Relaxed crystal structures

VPt2Sb3 (P-6m2), relaxed in r2SCAN+rVV10:
{"group": "P-6m2", "cell": {"a": 4.076, "c": 8.699}, "sites": [["V", "1a", 0, 0, 0], ["Pt", "2g", 0, 0, 0.3341], ["Sb", "1d", "1/3", "2/3", 0.5], ["Sb", "2i", "2/3", "1/3", 0.1824]]}

VPt2Sb3 (R-3c), relaxed in r2SCAN+rVV10:
{"group": "R-3c", "cell": {"a": 7.179, "c": 16.702}, "sites": [["V", "6b", 0, 0, 0], ["Pt", "12c", 0, 0, 0.3361], ["Sb", "18e", 0.3286, 0, 0.25]]}

VPt2Sb3 (R-3), relaxed in r2SCAN+rVV10:
{"group": "R-3", "cell": {"a": 9.253, "c": 10.939}, "sites": [["V", "6c", 0, 0, 0.2784], ["Pt", "3a", 0, 0, 0], ["Pt", "9e", 0.5, 0, 0], ["Sb", "18f", 0.9235, 0.3358, 0.211]]}

VPt2Sb3 (P1), relaxed in r2SCAN+rVV10:
{"group": "P1", "cell": {"a": 6.496, "b": 6.515, "c": 35.364, "alpha": 89.6, "beta": 89.44, "gamma": 88.55}, "sites": [["V", "1a", 0, 0, 0], ["V", "1a", 0.009, 0.0063, 0.9223], ["V", "1a", 0.4148, 0.9318, 0.9232], ["V", "1a", 0.4271, 0.9208, 0.9999], ["V", "1a", 0.4443, 0.9309, 0.0731], ["V", "1a", 0.4841, 0.51, 0.9276], ["V", "1a", 0.4968, 0.5016, 0.0003], ["V", "1a", 0.5116, 0.4867, 0.0768], ["V", "1a", 0.9114, 0.4297, 0.0766], ["V", "1a", 0.928, 0.4215, 0.9997], ["V", "1a", 0.9526, 0.4312, 0.9215], ["V", "1a", 0.9631, 0.9844, 0.079], ["Pt", "1a", 0.1741, 0.6735, 0.0388], ["Pt", "1a", 0.1735, 0.6776, 0.9608], ["Pt", "1a", 0.246, 0.2498, 0.0385], ["Pt", "1a", 0.2527, 0.2453, 0.9606], ["Pt", "1a", 0.4505, 0.7378, 0.7288], ["Pt", "1a", 0.4576, 0.2327, 0.818], ["Pt", "1a", 0.4583, 0.2432, 0.637], ["Pt", "1a", 0.4625, 0.7468, 0.5456], ["Pt", "1a", 0.4676, 0.25, 0.4542], ["Pt", "1a", 0.4703, 0.7564, 0.1812], ["Pt", "1a", 0.4718, 0.7531, 0.3629], ["Pt", "1a", 0.4806, 0.2537, 0.2713], ["Pt", "1a", 0.6786, 0.1752, 0.0382], ["Pt", "1a", 0.6788, 0.1773, 0.961], ["Pt", "1a", 0.7473, 0.7449, 0.0386], ["Pt", "1a", 0.7516, 0.7532, 0.9611], ["Pt", "1a", 0.9385, 0.7344, 0.8175], ["Pt", "1a", 0.9558, 0.2389, 0.7282], ["Pt", "1a", 0.9572, 0.7431, 0.637], ["Pt", "1a", 0.9628, 0.2467, 0.5456], ["Pt", "1a", 0.9672, 0.75, 0.4543], ["Pt", "1a", 0.9729, 0.2528, 0.3629], ["Pt", "1a", 0.9746, 0.7541, 0.2718], ["Pt", "1a", 0.9938, 0.2569, 0.1824], ["Sb", "1a", 0.0756, 0.6099, 0.7505], ["Sb", "1a", 0.0805, 0.3661, 0.6595], ["Sb", "1a", 0.0877, 0.6198, 0.5682], ["Sb", "1a", 0.0896, 0.3734, 0.477], ["Sb", "1a", 0.0907, 0.6411, 0.2021], ["Sb", "1a", 0.0974, 0.3774, 0.8454], ["Sb", "1a", 0.0976, 0.6258, 0.3855], ["Sb", "1a", 0.1015, 0.3784, 0.2942], ["Sb", "1a", 0.2125, 0.699, 0.1166], ["Sb", "1a", 0.2255, 0.2277, 0.1159], ["Sb", "1a", 0.2854, 0.8847, 0.8464], ["Sb", "1a", 0.3295, 0.8681, 0.6597], ["Sb", "1a", 0.3311, 0.1116, 0.7509], ["Sb", "1a", 0.3385, 0.1218, 0.5684], ["Sb", "1a", 0.3394, 0.8756, 0.4768], ["Sb", "1a", 0.3484, 0.1282, 0.3855], ["Sb", "1a", 0.3483, 0.8807, 0.2938], ["Sb", "1a", 0.376, 0.1419, 0.2012], ["Sb", "1a", 0.5594, 0.6184, 0.7987], ["Sb", "1a", 0.5788, 0.3642, 0.7059], ["Sb", "1a", 0.5852, 0.6178, 0.6145], ["Sb", "1a", 0.5872, 0.3717, 0.5229], ["Sb", "1a", 0.5949, 0.6246, 0.4316], ["Sb", "1a", 0.5978, 0.3782, 0.34], ["Sb", "1a", 0.6019, 0.6261, 0.2488], ["Sb", "1a", 0.6466, 0.4122, 0.1531], ["Sb", "1a", 0.6605, 0.2165, 0.8842], ["Sb", "1a", 0.7451, 0.745, 0.8845], ["Sb", "1a", 0.8222, 0.9147, 0.1556], ["Sb", "1a", 0.8258, 0.8666, 0.7058], ["Sb", "1a", 0.836, 0.1198, 0.6142], ["Sb", "1a", 0.8369, 0.8739, 0.523], ["Sb", "1a", 0.8411, 0.1222, 0.7975], ["Sb", "1a", 0.8457, 0.1267, 0.4315], ["Sb", "1a", 0.846, 0.8796, 0.3405], ["Sb", "1a", 0.8586, 0.1285, 0.2493]]}

PtSb2 (Pnnm), no spin, relaxed in r2SCAN+rVV10:
{"group": "Pnnm", "cell": {"a": 5.315, "b": 6.486, "c": 4.098}, "sites": [["Pt", "2a", 0, 0, 0], ["Sb", "4g", 0.2146, 0.3695, 0]]}

VPt2Sb3 (Cm), relaxed in r2SCAN+rVV10:
{"group": "Cm", "cell": {"a": 151.301, "b": 4.047, "c": 5.359, "beta": 91.76}, "sites": [["V", "2a", 0, 0, 0], ["V", "2a", 0.0004, 0, 0.4839], ["V", "2a", 0.0174, 0, 0.4906], ["V", "2a", 0.0175, 0, 0.9862], ["V", "2a", 0.0347, 0, 0.5232], ["V", "2a", 0.0357, 0, 0.9962], ["V", "2a", 0.0525, 0, 0.6042], ["V", "2a", 0.0536, 0, 0.0765], ["V", "2a", 0.0708, 0, 0.1101], ["V", "2a", 0.0707, 0, 0.611], ["V", "2a", 0.0881, 0, 0.1403], ["V", "2a", 0.0878, 0, 0.6274], ["V", "2a", 0.5441, 0, 0.7984], ["Pt", "2a", 0.1332, 0, 0.183], ["Pt", "2a", 0.1761, 0, 0.2205], ["Pt", "2a", 0.219, 0, 0.2577], ["Pt", "2a", 0.2619, 0, 0.2949], ["Pt", "2a", 0.3048, 0, 0.332], ["Pt", "2a", 0.3477, 0, 0.3692], ["Pt", "2a", 0.3906, 0, 0.4065], ["Pt", "2a", 0.4335, 0, 0.4438], ["Pt", "2a", 0.4762, 0, 0.4788], ["Pt", "2a", 0.5082, 0, 0.2337], ["Pt", "2a", 0.5084, 0, 0.7327], ["Pt", "2a", 0.5262, 0, 0.2498], ["Pt", "2a", 0.5263, 0, 0.7512], ["Pt", "2a", 0.5618, 0, 0.352], ["Pt", "2a", 0.5617, 0, 0.8513], ["Pt", "2a", 0.5797, 0, 0.37], ["Pt", "2a", 0.5796, 0, 0.868], ["Pt", "2a", 0.612, 0, 0.6632], ["Pt", "2a", 0.6546, 0, 0.7021], ["Pt", "2a", 0.6975, 0, 0.7393], ["Pt", "2a", 0.7404, 0, 0.7763], ["Pt", "2a", 0.7833, 0, 0.8135], ["Pt", "2a", 0.8263, 0, 0.8507], ["Pt", "2a", 0.8692, 0, 0.8878], ["Pt", "2a", 0.9121, 0, 0.925], ["Pt", "2a", 0.955, 0, 0.9617], ["Sb", "2a", 0.105, 0, 0.3823], ["Sb", "2a", 0.1172, 0, 0.9617], ["Sb", "2a", 0.149, 0, 0.4104], ["Sb", "2a", 0.1602, 0, 0.9946], ["Sb", "2a", 0.1919, 0, 0.4475], ["Sb", "2a", 0.2031, 0, 0.0313], ["Sb", "2a", 0.2348, 0, 0.4844], ["Sb", "2a", 0.246, 0, 0.0683], ["Sb", "2a", 0.2777, 0, 0.5215], ["Sb", "2a", 0.2889, 0, 0.1054], ["Sb", "2a", 0.3207, 0, 0.5588], ["Sb", "2a", 0.3318, 0, 0.1426], ["Sb", "2a", 0.3636, 0, 0.5959], ["Sb", "2a", 0.3748, 0, 0.1797], ["Sb", "2a", 0.4065, 0, 0.6327], ["Sb", "2a", 0.4177, 0, 0.2167], ["Sb", "2a", 0.4494, 0, 0.6678], ["Sb", "2a", 0.4607, 0, 0.2511], ["Sb", "2a", 0.4908, 0, 0.7637], ["Sb", "2a", 0.544, 0, 0.299], ["Sb", "2a", 0.5973, 0, 0.9225], ["Sb", "2a", 0.6275, 0, 0.4626], ["Sb", "2a", 0.6387, 0, 0.8988], ["Sb", "2a", 0.6705, 0, 0.5025], ["Sb", "2a", 0.6817, 0, 0.9379], ["Sb", "2a", 0.7134, 0, 0.5399], ["Sb", "2a", 0.7246, 0, 0.9755], ["Sb", "2a", 0.7563, 0, 0.5772], ["Sb", "2a", 0.7675, 0, 0.0127], ["Sb", "2a", 0.7992, 0, 0.6143], ["Sb", "2a", 0.8104, 0, 0.0498], ["Sb", "2a", 0.8421, 0, 0.6515], ["Sb", "2a", 0.8533, 0, 0.087], ["Sb", "2a", 0.885, 0, 0.6889], ["Sb", "2a", 0.8962, 0, 0.1244], ["Sb", "2a", 0.9279, 0, 0.7267], ["Sb", "2a", 0.9391, 0, 0.1619], ["Sb", "2a", 0.9709, 0, 0.7686], ["Sb", "2a", 0.9832, 0, 0.2105]]}

VPt2Sb3 (P63/mmc), relaxed in r2SCAN+rVV10:
{"group": "P6_3/mmc", "cell": {"a": 4.144, "c": 16.672}, "sites": [["V", "2a", 0, 0, 0], ["Pt", "4e", 0, 0, 0.1641], ["Sb", "2c", "1/3", "2/3", 0.25], ["Sb", "4f", "1/3", "2/3", 0.5872]]}

VPt2Sb3 (Imm2), relaxed in r2SCAN+rVV10:
{"group": "Imm2", "cell": {"a": 4.04, "b": 70.176, "c": 5.355}, "sites": [["V", "2a", 0, 0, 0.4766], ["V", "2a", 0, 0, 0.98], ["Pt", "4d", 0.5, 0.0191, 0.2323], ["Pt", "4d", 0.5, 0.0199, 0.733], ["V", "4d", 0, 0.0373, 0.5066], ["V", "4d", 0, 0.0366, 0.9896], ["Sb", "4d", 0.5, 0.057, 0.2778], ["Sb", "4d", 0, 0.0734, 0.73], ["Pt", "4d", 0.5, 0.0886, 0.0047], ["Sb", "4d", 0, 0.0999, 0.299], ["Sb", "4d", 0.5, 0.1221, 0.7907], ["Pt", "4d", 0, 0.1343, 0.5057], ["Sb", "4d", 0.5, 0.1463, 0.2163], ["Sb", "4d", 0, 0.1685, 0.7189], ["Pt", "4d", 0.5, 0.1806, 0.006], ["Sb", "4d", 0, 0.1926, 0.294], ["Sb", "4d", 0.5, 0.2148, 0.7933], ["Pt", "4d", 0, 0.2269, 0.506], ["Sb", "4d", 0.5, 0.2389, 0.2183]]}

VPt2Sb3 (P21/m), relaxed in r2SCAN+rVV10:
{"group": "P2_1/m", "cell": {"a": 5.432, "b": 4.025, "c": 46.158, "beta": 90.98}, "sites": [["V", "2e", 0.0933, 0.25, 0.0735], ["V", "2e", 0.1305, 0.25, 0.9565], ["V", "2e", 0.6225, 0.25, 0.0136], ["V", "2e", 0.6768, 0.25, 0.8961], ["Pt", "2e", 0.1207, 0.25, 0.0144], ["Pt", "2e", 0.1716, 0.25, 0.8942], ["Pt", "2e", 0.619, 0.25, 0.607], ["Pt", "2e", 0.6421, 0.25, 0.7476], ["Pt", "2e", 0.6431, 0.25, 0.9567], ["Pt", "2e", 0.8437, 0.25, 0.183], ["Pt", "2e", 0.8719, 0.25, 0.3227], ["Pt", "2e", 0.8999, 0.25, 0.4617], ["Sb", "2e", 0.0711, 0.25, 0.2704], ["Sb", "2e", 0.0906, 0.25, 0.134], ["Sb", "2e", 0.0963, 0.25, 0.4102], ["Sb", "2e", 0.3915, 0.25, 0.5549], ["Sb", "2e", 0.4184, 0.25, 0.6958], ["Sb", "2e", 0.4322, 0.25, 0.841], ["Sb", "2e", 0.5929, 0.25, 0.0752], ["Sb", "2e", 0.6405, 0.25, 0.2339], ["Sb", "2e", 0.6648, 0.25, 0.3745], ["Sb", "2e", 0.8165, 0.25, 0.5191], ["Sb", "2e", 0.8362, 0.25, 0.6593], ["Sb", "2e", 0.858, 0.25, 0.7997]]}

VPt2Sb3 (Pm), relaxed in r2SCAN+rVV10:
{"group": "Pm", "cell": {"a": 5.342, "b": 4.07, "c": 69.833, "beta": 89.44}, "sites": [["V", "1a", 0, 0, 0], ["Sb", "1a", 0.4914, 0, 0.0053], ["Sb", "1b", 0.0429, 0.5, 0.0255], ["Pt", "1a", 0.749, 0, 0.0388], ["Sb", "1b", 0.4651, 0.5, 0.0508], ["Sb", "1a", 0.9673, 0, 0.073], ["Pt", "1b", 0.2503, 0.5, 0.0852], ["Sb", "1a", 0.5359, 0, 0.0972], ["Sb", "1b", 0.0336, 0.5, 0.1195], ["Pt", "1a", 0.7466, 0, 0.1316], ["Sb", "1b", 0.4583, 0.5, 0.1437], ["Sb", "1a", 0.956, 0, 0.1659], ["Pt", "1b", 0.2405, 0.5, 0.1781], ["Sb", "1a", 0.5254, 0, 0.1901], ["Sb", "1b", 0.0222, 0.5, 0.2124], ["Pt", "1a", 0.7345, 0, 0.2245], ["Sb", "1b", 0.4465, 0.5, 0.2366], ["Sb", "1a", 0.9439, 0, 0.2588], ["Pt", "1b", 0.2286, 0.5, 0.271], ["Sb", "1a", 0.5135, 0, 0.2831], ["Sb", "1b", 0.0104, 0.5, 0.3053], ["Pt", "1a", 0.7226, 0, 0.3174], ["Sb", "1b", 0.4346, 0.5, 0.3295], ["Sb", "1a", 0.9318, 0, 0.3517], ["Pt", "1b", 0.2166, 0.5, 0.3639], ["Sb", "1a", 0.5013, 0, 0.376], ["Sb", "1b", 0.9985, 0.5, 0.3982], ["Pt", "1a", 0.7106, 0, 0.4103], ["Sb", "1b", 0.4227, 0.5, 0.4224], ["Sb", "1a", 0.9198, 0, 0.4446], ["Pt", "1b", 0.2046, 0.5, 0.4568], ["Sb", "1a", 0.4893, 0, 0.4689], ["Sb", "1b", 0.9866, 0.5, 0.4911], ["Pt", "1a", 0.6987, 0, 0.5032], ["Sb", "1b", 0.4109, 0.5, 0.5153], ["Sb", "1a", 0.9077, 0, 0.5376], ["Pt", "1b", 0.1926, 0.5, 0.5497], ["Sb", "1a", 0.4773, 0, 0.5618], ["Sb", "1b", 0.9748, 0.5, 0.584], ["Pt", "1a", 0.6868, 0, 0.5961], ["Sb", "1b", 0.3989, 0.5, 0.6083], ["Sb", "1a", 0.8953, 0, 0.6305], ["Pt", "1b", 0.1804, 0.5, 0.6426], ["Sb", "1a", 0.4649, 0, 0.6547], ["Sb", "1b", 0.963, 0.5, 0.677], ["Pt", "1a", 0.6745, 0, 0.689], ["Sb", "1b", 0.3868, 0.5, 0.7013], ["Sb", "1a", 0.8803, 0, 0.7235], ["Pt", "1b", 0.1665, 0.5, 0.7355], ["Sb", "1a", 0.449, 0, 0.7478], ["Sb", "1b", 0.9529, 0.5, 0.7701], ["Pt", "1a", 0.6586, 0, 0.7815], ["Sb", "1b", 0.3816, 0.5, 0.7966], ["Sb", "1a", 0.9013, 0, 0.8147], ["V", "1b", 0.1733, 0.5, 0.8336], ["Pt", "1b", 0.671, 0.5, 0.8333], ["V", "1a", 0.9051, 0, 0.8553], ["Pt", "1a", 0.4067, 0, 0.8509], ["V", "1b", 0.6621, 0.5, 0.8709], ["Pt", "1b", 0.1718, 0.5, 0.8715], ["V", "1a", 0.4607, 0, 0.8884], ["V", "1a", 0.9467, 0, 0.8904], ["V", "1b", 0.1959, 0.5, 0.9083], ["Pt", "1b", 0.6915, 0.5, 0.9098], ["V", "1a", 0.8828, 0, 0.9271], ["Pt", "1a", 0.3854, 0, 0.9261], ["V", "1b", 0.6141, 0.5, 0.9474], ["V", "1b", 0.1276, 0.5, 0.9455], ["V", "1a", 0.4173, 0, 0.965], ["Pt", "1a", 0.9101, 0, 0.9636], ["V", "1b", 0.2022, 0.5, 0.9832], ["Pt", "1b", 0.6945, 0.5, 0.9847]]}
